Relaxed crystal structures

Li8SnO6 (R-3), relaxed in PBE:
{"group": "R-3", "cell": {"a": 5.505, "c": 15.44}, "sites": [["Li", "6c", 0, 0, 0.3465], ["Li", "18f", -0.0208, 0.3546, 0.1201], ["Sn", "3a", 0, 0, 0], ["O", "18f", -0.0136, 0.3034, 0.9185]]}

La2MgSnO6 (P21/c), relaxed in PBE:
{"group": "P2_1/n", "cell": {"a": 5.672, "b": 5.808, "c": 8.11, "beta": 89.83}, "sites": [["La", "4e", 0.9874, 0.5462, 0.2495], ["Mg", "2a", 0, 0, 0], ["Sn", "2d", 0, 0, 0.5], ["O", "4e", 0.0975, 0.9677, 0.2516], ["O", "4e", 0.7026, 0.793, 0.053], ["O", "4e", 0.7938, 0.2964, 0.0513]]}

K2Sn(OH)6 (R-3), relaxed in PBE:
{"group": "R-3", "cell": {"a": 6.884, "c": 12.126}, "sites": [["K", "6c", 0, 0, 0.3006], ["Sn", "3a", 0, 0, 0], ["O", "18f", 0.1877, -0.0979, 0.0986], ["H", "18f", 0.0864, -0.2353, 0.1407]]}

Li6BaSnO6 (R-3m), relaxed in PBE:
{"group": "R-3m", "cell": {"a": 8.435, "c": 7.244}, "sites": [["Sn", "3a", 0, 0, 0], ["Ba", "3b", 0, 0, 0.5], ["Li", "18f", 0.3361, 0, 0], ["O", "18h", 0.1219, 0.2438, 0.1617]]}

Rb2SnSi2O7 (R-3m), relaxed in PBE:
{"group": "R-3m", "cell": {"a": 5.609, "c": 19.707}, "sites": [["Rb", "6c", 0, 0, 0.2097], ["Sn", "3a", 0, 0, 0], ["Si", "6c", 0, 0, 0.4156], ["O", "3b", 0, 0, 0.5], ["O", "18h", 0.1629, 0.8371, 0.6037]]}

BaSn(SO4)2 (I-4), relaxed in PBE:
{"group": "I-4", "cell": {"a": 5.142, "c": 12.947}, "sites": [["S", "2a", 0, 0, 0], ["S", "2c", 0, 0.5, 0.25], ["Sn", "2b", 0, 0, 0.5], ["Ba", "2d", 0, 0.5, 0.75], ["O", "8g", 0.2231, 0.0917, 0.0651], ["O", "8g", -0.0675, 0.731, 0.3153]]}

BaSn(SO4)2 (P1), no spin, relaxed in PBE:
{"group": "P1", "cell": {"a": 4.76, "b": 5.897, "c": 9.069, "alpha": 53.71, "beta": 79.98, "gamma": 100.1}, "sites": [["S", "1a", 0, 0, 0], ["S", "1a", 0.7966, 0.0686, 0.411], ["Sn", "1a", 0.5433, 0.4394, 0.0102], ["Ba", "1a", 0.2431, 0.4967, 0.4816], ["O", "1a", 0.2094, -0.0038, 0.1099], ["O", "1a", 0.7131, 0.7374, 0.1445], ["O", "1a", 0.1467, 0.982, 0.8506], ["O", "1a", 0.9456, 0.2947, 0.8965], ["O", "1a", 0.7974, 0.7557, 0.5285], ["O", "1a", 0.6705, 1.1364, 0.5364], ["O", "1a", 0.1098, 0.2984, 0.276], ["O", "1a", 0.5964, 0.0865, 0.2931]]}

BaSn(SO4)2 (C2), relaxed in PBE:
{"group": "C2", "cell": {"a": 4.76, "b": 13.611, "c": 5.861, "beta": 100.6}, "sites": [["S", "2a", 0, 0, 0], ["S", "2b", 0, 0.2056, 0.5], ["Sn", "2b", 0.5, 0.0084, 0.5], ["Ba", "2a", 0.5, 0.2453, 0], ["O", "4c", 0.2399, 0.0653, 0.1173], ["O", "4c", 0.907, 0.9361, 0.1796], ["O", "4c", 0.939, 0.2664, 0.695], ["O", "4c", 0.2528, 0.1417, 0.6003]]}

BaSn(SO4)2 (P-3), no spin, relaxed in PBE:
{"group": "P-3", "cell": {"a": 5.327, "c": 8.282}, "sites": [["Ba", "1a", 0, 0, 0], ["Sn", "1b", 0, 0, 0.5], ["S", "2d", "1/3", "2/3", 0.2251], ["O", "2d", "1/3", "2/3", 0.0449], ["O", "6g", 0.1191, 0.368, 0.2834]]}

HfSn(PO4)2 (P1), relaxed in PBE:
{"group": "P1", "cell": {"a": 5.099, "b": 5.272, "c": 7.952, "alpha": 94.87, "beta": 93.07, "gamma": 62.67}, "sites": [["Hf", "1a", 0, 0, 0], ["Sn", "1a", 0.9901, 0.181, 0.4825], ["P", "1a", 0.3506, 0.3777, 0.2171], ["P", "1a", 0.6393, 0.6267, 0.7913], ["O", "1a", 0.2335, 0.2179, 0.0878], ["O", "1a", 0.7916, 0.7705, 0.9078], ["O", "1a", 0.2602, 0.365, 0.3973], ["O", "1a", 0.7262, 0.6015, 0.605], ["O", "1a", 0.2342, 0.6923, 0.1726], ["O", "1a", 0.6992, 0.2293, 0.2106], ["O", "1a", 0.7336, 0.3218, 0.8484], ["O", "1a", 0.3011, 0.8097, 0.809]]}

HfSn(PO4)2 (C2), no spin, relaxed in PBE:
{"group": "C2", "cell": {"a": 9.112, "b": 5.436, "c": 8.014, "beta": 96.41}, "sites": [["Hf", "2a", 0, 0, 0], ["Sn", "2b", 0, 0.19, 0.5], ["P", "4c", 0.3653, 0.0066, 0.2136], ["O", "4c", 0.2148, -0.001, 0.106], ["O", "4c", 0.3489, 0.9859, 0.4035], ["O", "4c", 0.4475, 0.2441, 0.1736], ["O", "4c", 0.462, 0.7784, 0.1749]]}

HfSn(PO4)2 (C2), relaxed in PBE:
{"group": "C2", "cell": {"a": 9.118, "b": 5.437, "c": 8.008, "beta": 96.36}, "sites": [["Hf", "2a", 0, 0, 0], ["Sn", "2b", 0, 0.1898, 0.5], ["P", "4c", 0.365, 0.0066, 0.2139], ["O", "4c", 0.2144, -0.0009, 0.1066], ["O", "4c", 0.3489, 0.9859, 0.4039], ["O", "4c", 0.4471, 0.244, 0.1735], ["O", "4c", 0.4616, 0.7783, 0.1749]]}
